Crystal record: Bi2S2Te (Immm)

Bi2S2Te was built from Y2Se2Te (Immm; itself a constructed crystal) by replacing Se by S, then replacing Y by Bi.

Method
The geometry is from HSE06 (our DFT code, 420 eV cutoff) under symmetry constraints. Values from r2SCAN (our DFT code) and the machine-learned potential PET-OMat-S follow a separate relaxation.

Computing times, on virtual CPUs of a shared AMD EPYC server
Method | k-points | One run
HSE06 (our DFT code) | 6×6×6 | 30 s on 4 CPUs
HSE06 (VASP) | 4×4×4 | not given
r2SCAN (our DFT code) | 6×6×6 | 41 s on 1 CPU
rSCAN (VASP) | 6×6×6 | not given
PET-OMat-S | n/a | under 1 s on 1 CPU
One run is the wall time to compute the 5-atom cell from scratch, at fixed geometry with those k-points, plus any analysis of its bands, orbitals and charges, which differs between methods. Semilocal runs correct the energies, forces and stresses of HSE06 (VASP) for a coarse k-mesh, and a single run's time leaves them out.

Spin-orbit coupling is left out of the properties listed below, though the crystal holds Bi and Te. The formation energy's elemental references include the S8 molecule.

Structure
The crystal is orthorhombic (Immm). Its primitive cell in fractional coordinates:
a, b, c = 4.234, 5.502, 7.781 Å; α, β, γ = 110.7°, 105.79°, 90°
S 0.2049 0.7049 0.4099
S 0.7951 0.2951 0.5901
Bi 0.8363 0.8363 0.6727
Bi 0.1637 0.1637 0.3273
Te 0.5 0 0

Bi has 4 S at 2.80 to 2.81 and 2 Te at 3.11 Å.

Stability
At 0 K, PBEsol in our DFT code finds it unstable, with imaginary vibration at the zone centre (down to 30i cm⁻¹).

Properties
Property | Method and value
Band gap (eV) | HSE06 gives 1.20, r2SCAN gives 1.04
Formation energy (eV/atom) | HSE06 gives −0.242, r2SCAN gives −0.303, PET-OMat-S gives −0.250
Volume per atom (Å³) | HSE06 gives 32.45, r2SCAN gives 32.69, PET-OMat-S gives 33.65
Harmonic-mean electron mass (m_e) | r2SCAN gives 0.175
Highest TO phonon at Γ (cm⁻¹) | PET-OMat-S gives 204

In HSE06 the gap is indirect. Local-orbital rev-vdW-DF2 in the program CP2K disagrees on the band gap, giving 0.65 eV. LDA in the program GPAW disagrees on the band gap, giving 0.66 eV.